Relaxed surfaces of CaZrO3 (R3c)

Miller indices refer to the conventional cell with roughly a = 5.7 Å, c = 14.4 Å. A slab's termination, or an adsorbate's site, needn't be the most stable one. Unless it was free, the lattice is the bulk crystal's, which may come from another functional.

A (11-20) slab (8 Ca, 24 O and 8 Zr atoms), relaxed in r2SCAN:
40
Lattice="5.7934 0 0 0.2775 8.0896 0 0 0 25.8906" pbc="T T F"
O 1.739 1.887 7.839
O 3.732 6.076 7.919
O 5.302 3.811 8.232
Ca 2.918 3.855 8.505
Ca 2.86 0.054 8.649
Zr 5.841 1.926 8.791
Zr 5.456 5.815 8.784
O 5.758 7.92 8.893
O 3.799 1.994 9.784
O 1.546 5.256 9.861
O 0.825 2.099 10.587
O 4.608 5.587 10.552
O 2.648 7.842 10.899
Zr 2.771 1.791 11.533
Zr 2.768 5.881 11.484
Ca 6.068 8.034 11.474
Ca 0.202 4.075 11.597
O 2.65 3.783 12.052
O 0.989 6.132 12.612
O 4.314 1.213 12.723
O 1.417 1.213 13.168
O 3.886 6.132 13.278
O 5.546 3.783 13.839
Ca 3.099 4.075 14.293
Zr 5.668 1.791 14.358
Zr 5.665 5.881 14.406
Ca 3.171 8.034 14.416
O 5.545 7.842 14.992
O 3.722 2.099 15.303
O 1.711 5.587 15.339
O 4.442 5.256 16.03
O 0.902 1.994 16.107
O 2.861 7.92 16.997
Zr 2.944 1.926 17.099
Zr 2.56 5.815 17.106
Ca 5.756 0.054 17.242
Ca 5.815 3.855 17.386
O 2.405 3.811 17.659
O 0.835 6.076 17.971
O 4.636 1.887 18.052

A (01-12) slab (6 Ca, 18 O and 6 Zr atoms), relaxed in r2SCAN with the first 10 atoms held:
30
Lattice="5.6529 0 0 0 5.7934 0 0 0 25.4434" pbc="T T F"
O 0.56 2.578 11.555
O 2.266 5.475 11.555
Ca 0 0.186 11.811
Ca 2.826 3.083 11.811
O 4.022 1.534 13.087
O 4.457 4.431 13.087
Zr 0 2.859 13.634
Zr 2.826 5.755 13.634
O 1.07 0.987 13.889
O 1.756 3.884 13.889
O 5.036 2.355 7.602
O 3.443 5.252 7.602
Ca 5.559 0.14 7.803
Ca 2.921 3.037 7.803
O 1.67 1.455 9.01
O 1.156 4.352 9.01
Zr 5.631 2.746 9.47
Zr 2.849 5.643 9.47
O 4.618 0.812 9.912
O 3.861 3.708 9.912
O 5.061 2.709 15.685
O 3.419 5.606 15.685
Ca 0.088 0.206 15.849
Ca 2.739 3.103 15.849
O 1.579 1.553 17.226
O 1.248 4.45 17.226
Zr 2.935 0.002 17.583
Zr 5.545 2.899 17.583
O 4.518 1.15 17.991
O 3.961 4.047 17.991

A (11-26) slab (12 Ca, 36 O and 12 Zr atoms), relaxed in r2SCAN with the first 22 atoms held:
60
Lattice="8.0944 0 0 -3.9479 8.96 0 0 0 26.0597" pbc="T T F"
O 4.105 3.191 11.163
O 2.435 6.745 11.244
O 0.058 2.131 11.525
Zr 2.145 2.729 11.542
Zr 6.193 2.729 11.542
O -2.395 7.46 11.606
O -1.612 4.719 11.936
Ca 0.332 0.146 12.726
Ca 4.379 0.146 12.726
O 1.653 4.374 12.66
O 0.158 6.802 12.989
O 2.435 1.395 13.07
O 5.7 2.111 13.433
O 4.205 5.741 13.352
Zr -1.802 6.339 13.368
Zr 2.245 6.339 13.368
O 2.535 8.329 13.762
O -2.295 7.984 14.486
Ca 0.431 3.756 14.552
Ca 4.478 3.756 14.552
O 0.158 1.452 14.816
O -1.512 5.005 14.897
O -0.019 4.168 7.364
O 4.038 3.909 7.717
Zr 1.983 4.539 7.966
Zr 6.105 4.45 7.974
O 5.981 0.634 8.195
O 2.143 6.364 8.288
O -2.17 6.071 8.983
Ca -0.069 1.674 9.077
Ca 4.353 1.845 9.099
O 6.325 3.221 9.417
O 4.204 8.41 9.417
Zr 2.127 8.129 9.497
O 1.591 3.906 9.751
O 0.061 7.706 9.813
Zr -1.922 8.059 9.812
O 2.255 1.156 9.854
O 5.669 0.807 10.858
Ca 4.327 5.528 10.93
Ca 0.374 5.627 10.916
Zr 2.185 0.869 15.196
O 1.669 5.681 15.223
Zr 6.315 0.939 15.293
O 4.246 0.351 15.416
O 2.621 2.874 15.63
O 5.769 2.641 16.421
O 4.321 4.981 16.698
Ca 0.559 7.274 16.666
Zr -1.727 4.716 16.851
O 6.928 0.151 16.979
O 0.192 4.019 16.96
O 1.931 0.475 17.129
Zr 2.295 4.639 17.139
Ca 4.401 7.34 17.145
Ca 3.85 1.856 17.49
O -1.471 6.505 17.508
Ca 0.433 1.938 17.754
O 2.212 6.419 17.897
O 2.382 3.13 18.442

A (02-21) slab (10 Ca, 30 O and 10 Zr atoms), relaxed in r2SCAN with the first 20 atoms held:
50
Lattice="5.6529 0 0 -2.8265 9.7112 0 0 0 26.7364" pbc="T T F"
O 1.07 3.461 11.129
Zr 2.826 2.423 11.324
O 4.457 0.99 11.379
O -0.56 5.746 11.964
Ca 2.826 6.312 11.987
O 1.756 0.827 12.336
Zr 2.826 9.5 12.531
O 1.196 8.068 12.585
O 3.387 3.113 13.171
Ca 0 3.678 13.194
O -1.756 7.905 13.542
Zr 0 6.867 13.737
O 1.631 5.435 13.792
O 5.092 0.479 14.377
Ca 2.826 1.045 14.4
O -1.07 5.272 14.749
Zr 2.826 4.234 14.944
O 1.196 2.801 14.998
O 0.56 7.557 15.584
Ca 2.826 8.122 15.607
O 3.429 2.117 7.185
O -1.62 8.907 7.725
Zr 2.773 0.475 7.896
Ca 2.902 4.035 8.168
O 0.687 3.957 8.504
O 1.404 9.18 8.761
O -1.597 6.044 8.907
Zr 2.946 7.758 8.99
Ca -0.052 1.959 9.464
O 2.151 1.219 9.623
Zr -0.023 5.103 9.938
O 1.409 6.579 9.912
O 4.004 3.547 10.139
O -2.148 8.341 10.787
Ca 0.123 8.855 10.772
O 3.85 2.656 16.03
Zr -0.008 1.625 16.118
O 1.648 0.155 16.244
Ca -0.028 5.585 16.749
O 2.195 5.028 16.765
O 1.858 9.648 17.185
Zr 0.052 8.741 17.486
O -1.594 7.246 17.56
O 0.459 2.293 17.969
Ca 2.726 2.594 18.116
Zr 2.7 6.031 18.413
O 0.993 7.039 18.481
O 2.438 0.269 18.984
Ca 0.237 0.419 19.015
O 3.215 4.442 19.313
